Relaxed crystal structures

TiOsIr2 (P4/mmm), relaxed in r2SCAN:
{"group": "P4/mmm", "cell": {"a": 3.862, "c": 3.835}, "sites": [["Ti", "1a", 0, 0, 0], ["Os", "1c", 0.5, 0.5, 0], ["Ir", "2e", 0, 0.5, 0.5]]}

Ti2WB4 (Imm2), relaxed in r2SCAN:
{"group": "Imm2", "cell": {"a": 3.192, "b": 3.056, "c": 13.633}, "sites": [["Ti", "2b", 0, 0.5, 0], ["Ti", "2a", 0, 0, 0.1861], ["W", "2a", 0, 0, 0.8137], ["B", "2a", 0, 0, 0.3662], ["B", "2a", 0, 0, 0.6324], ["B", "2b", 0, 0.5, 0.4368], ["B", "2b", 0, 0.5, 0.5647]]}

TiTaB2 (Pmc21), relaxed in r2SCAN:
{"group": "Pmc2_1", "cell": {"a": 3.074, "b": 4.632, "c": 6.119}, "sites": [["Ti", "2a", 0, 0.8728, 0.177], ["Ta", "2b", 0.5, 0.6261, 0.826], ["B", "2a", 0, 0.3441, 0.0299], ["B", "2b", 0.5, 0.1446, 0.9711]]}

TiTaB2 (Pmc21), relaxed in PBEsol:
{"group": "Pmc2_1", "cell": {"a": 3.063, "b": 4.606, "c": 6.086}, "sites": [["Ti", "2a", 0, 0.8728, 0.177], ["Ta", "2b", 0.5, 0.6265, 0.8259], ["B", "2a", 0, 0.344, 0.0298], ["B", "2b", 0.5, 0.1434, 0.9706]]}

TiTaB2 (I41md), relaxed in r2SCAN:
{"group": "I4_1md", "cell": {"a": 3.176, "c": 17.236}, "sites": [["Ti", "4a", 0, 0, 0.177], ["Ta", "4a", 0, 0, 0.5723], ["B", "4a", 0, 0, 0.0285], ["B", "4a", 0, 0, 0.7189]]}

TiTaB2 (P21/m), relaxed in r2SCAN:
{"group": "P2_1/m", "cell": {"a": 6.128, "b": 3.075, "c": 4.636, "beta": 89.91}, "sites": [["Ti", "2e", 0.1744, 0.25, 0.1231], ["Ta", "2e", 0.6779, 0.25, 0.3757], ["B", "2e", 0.0283, 0.25, 0.6005], ["B", "2e", 0.5313, 0.25, 0.9011]]}

TiTaB2 (Pmmm), relaxed in r2SCAN:
{"group": "Pmmm", "cell": {"a": 3.277, "b": 3.082, "c": 8.687}, "sites": [["Ti", "1e", 0, 0.5, 0], ["Ti", "1h", 0.5, 0.5, 0.5], ["Ta", "2q", 0, 0, 0.2989], ["B", "2s", 0.5, 0, 0.1011], ["B", "2t", 0.5, 0.5, 0.2096]]}
